Relaxed crystal structures

NaMoO2 (R-3m), relaxed in r2SCAN+U:
{"group": "R-3m", "cell": {"a": 3.166, "c": 16.189}, "sites": [["Na", "3a", 0, 0, 0], ["Mo", "3b", 0, 0, 0.5], ["O", "6c", 0, 0, 0.2376]]}

Mg2Mo3O8 (P63mc), relaxed in HSE06:
{"group": "P6_3mc", "cell": {"a": 5.729, "c": 9.93}, "sites": [["Mg", "2b", "1/3", "2/3", 0.949], ["Mg", "2b", "1/3", "2/3", 0.5131], ["Mo", "6c", 0.1452, 0.8548, 0.252], ["O", "2a", 0, 0, 0.393], ["O", "2b", "1/3", "2/3", 0.1469], ["O", "6c", 0.4873, 0.5127, 0.3675], ["O", "6c", 0.1669, 0.8331, 0.6364]]}

MoOF (Pmn21), relaxed in r2SCAN+U:
{"group": "Pmn2_1", "cell": {"a": 3.324, "b": 4.794, "c": 4.892}, "sites": [["Mo", "2a", 0, 0.2793, 0], ["O", "2a", 0, 0.5608, 0.3106], ["F", "2a", 0, 0.9398, 0.7002]]}

LiMoO2 (R-3m), relaxed in r2SCAN+U:
{"group": "R-3m", "cell": {"a": 3.057, "c": 15.053}, "sites": [["Li", "3a", 0, 0, 0], ["Mo", "3b", 0, 0, 0.5], ["O", "6c", 0, 0, 0.2474]]}

Fe2MoO6 (R3m), relaxed in r2SCAN+U:
{"group": "R3m", "cell": {"a": 6.654, "c": 19.321}, "sites": [["Fe", "3a", 0, 0, 0], ["Fe", "9b", 0.5005, 0.4995, 0.0004], ["Mo", "3a", 0, 0, 0.8064], ["Mo", "3a", 0, 0, 0.1961], ["O", "3a", 0, 0, 0.3422], ["O", "9b", 0.833, 0.167, 0.9963], ["O", "9b", 0.5255, 0.4745, 0.1038], ["O", "9b", 0.4764, 0.5236, 0.8962], ["O", "3a", 0, 0, 0.8974], ["O", "3a", 0, 0, 0.1043]]}

FeMoO3 (P-1), relaxed in r2SCAN+U:
{"group": "P-1", "cell": {"a": 5.111, "b": 5.251, "c": 5.625, "alpha": 62.5, "beta": 64.27, "gamma": 61.81}, "sites": [["Fe", "2i", 0.1449, 0.1518, 0.0751], ["Mo", "2i", 0.3628, 0.334, 0.4531], ["O", "2i", 0.049, 0.4497, 0.2746], ["O", "2i", 0.2557, 0.9267, 0.7344], ["O", "2i", 0.4749, 0.7371, 0.2408]]}

FeMoO3 (C2/m), relaxed in r2SCAN+U:
{"group": "C2/m", "cell": {"a": 12.876, "b": 3.237, "c": 5.989, "beta": 101.7}, "sites": [["Fe", "4i", 0.0868, 0, 0.7963], ["Mo", "4i", 0.3436, 0, 0.6806], ["O", "4i", 0.1566, 0, 0.1008], ["O", "4i", 0.4924, 0, 0.2533], ["O", "4i", 0.8267, 0, 0.4318]]}

FeMoO3 (C2/m), relaxed in HSE06:
{"group": "C2/m", "cell": {"a": 11.72, "b": 3.237, "c": 6.358, "beta": 105.97}, "sites": [["Fe", "4i", 0.109, 0, 0.7916], ["Mo", "4i", 0.3439, 0, 0.7018], ["O", "4i", 0.1703, 0, 0.1127], ["O", "4i", 0.4898, 0, 0.25], ["O", "4i", 0.832, 0, 0.4746]]}

Fe2MoO4 (C2/m), relaxed in r2SCAN+U:
{"group": "C2/m", "cell": {"a": 10.593, "b": 6.087, "c": 6.045, "beta": 124.78}, "sites": [["Fe", "4e", 0.25, 0.25, 0], ["Fe", "4i", 0.3687, 0, 0.6228], ["Mo", "2a", 0, 0, 0], ["Mo", "2c", 0, 0, 0.5], ["O", "4i", 0.2423, 0, 0.246], ["O", "4i", 0.2463, 0, 0.7636], ["O", "8j", 0.0004, 0.2471, 0.7531]]}

Ni2MoO6 (P1), relaxed in r2SCAN+U:
{"group": "P1", "cell": {"a": 5.74, "b": 5.77, "c": 6.35, "alpha": 78.4, "beta": 78.38, "gamma": 87.64}, "sites": [["Ni", "1a", 0, 0, 0], ["Ni", "1a", 0.0034, 0.5041, 0.9986], ["Ni", "1a", 0.4971, 0.003, 0.9956], ["Ni", "1a", 0.5118, 0.5078, 0.9966], ["Mo", "1a", 0.2162, 0.6703, 0.3855], ["Mo", "1a", 0.7918, 0.3031, 0.6176], ["O", "1a", 0.0296, 0.1017, 0.7017], ["O", "1a", 0.0861, 0.5757, 0.6654], ["O", "1a", 0.2311, 0.2212, 0.9978], ["O", "1a", 0.2589, 0.7294, 0.0236], ["O", "1a", 0.3942, 0.9217, 0.3321], ["O", "1a", 0.4279, 0.4498, 0.3042], ["O", "1a", 0.578, 0.0909, 0.6519], ["O", "1a", 0.5952, 0.5479, 0.6968], ["O", "1a", 0.7459, 0.2719, 0.9712], ["O", "1a", 0.7645, 0.7801, 0.0018], ["O", "1a", 0.9408, 0.4453, 0.3371], ["O", "1a", 0.9614, 0.9081, 0.2982]]}
